Relaxed crystal structures

Ti4Al3 (P6/mmm), relaxed in r2SCAN:
{"group": "P6/mmm", "cell": {"a": 5.145, "c": 4.934}, "sites": [["Ti", "2c", "1/3", "2/3", 0], ["Ti", "2e", 0, 0, 0.2297], ["Al", "3g", 0.5, 0, 0.5]]}

Ti2Al (P63/mmc), relaxed in r2SCAN:
{"group": "P6_3/mmc", "cell": {"a": 4.543, "c": 5.524}, "sites": [["Ti", "2a", 0, 0, 0], ["Ti", "2c", "1/3", "2/3", 0.25], ["Al", "2d", "1/3", "2/3", 0.75]]}

Ti3Al5 (Pmmm), relaxed in r2SCAN:
{"group": "Pmmm", "cell": {"a": 3.901, "b": 4.02, "c": 8.078}, "sites": [["Ti", "1a", 0, 0, 0], ["Ti", "2s", 0.5, 0, 0.2652], ["Al", "1c", 0, 0, 0.5], ["Al", "1f", 0.5, 0.5, 0], ["Al", "1h", 0.5, 0.5, 0.5], ["Al", "2r", 0, 0.5, 0.2423]]}

Ti3Al2 (R-3m), relaxed in r2SCAN:
{"group": "R-3m", "cell": {"a": 4.481, "c": 14.232}, "sites": [["Ti", "3a", 0, 0, 0], ["Ti", "6c", 0, 0, 0.2007], ["Al", "6c", 0, 0, 0.4058]]}

Ti2NiAl (I4/mmm), relaxed in r2SCAN:
{"group": "I4/mmm", "cell": {"a": 4.165, "c": 13.441}, "sites": [["Ti", "4c", 0, 0.5, 0], ["Ti", "4e", 0, 0, 0.1396], ["Ni", "4d", 0, 0.5, 0.25], ["Al", "4e", 0, 0, 0.3548]]}

ZrTi2Al (Amm2), relaxed in r2SCAN:
{"group": "Amm2", "cell": {"a": 4.787, "b": 5.916, "c": 10.292}, "sites": [["Zr", "4d", 0, 0.2491, 0], ["Ti", "2a", 0, 0, 0.2432], ["Ti", "2b", 0.5, 0, 0.5916], ["Ti", "4e", 0.5, 0.2465, 0.826], ["Al", "2a", 0, 0, 0.7492], ["Al", "2b", 0.5, 0, 0.0858]]}

Ti2PtAl (I4/mmm), relaxed in r2SCAN:
{"group": "I4/mmm", "cell": {"a": 4.428, "c": 12.904}, "sites": [["Ti", "4c", 0, 0.5, 0], ["Ti", "4e", 0, 0, 0.1286], ["Pt", "4d", 0, 0.5, 0.25], ["Al", "4e", 0, 0, 0.3627]]}
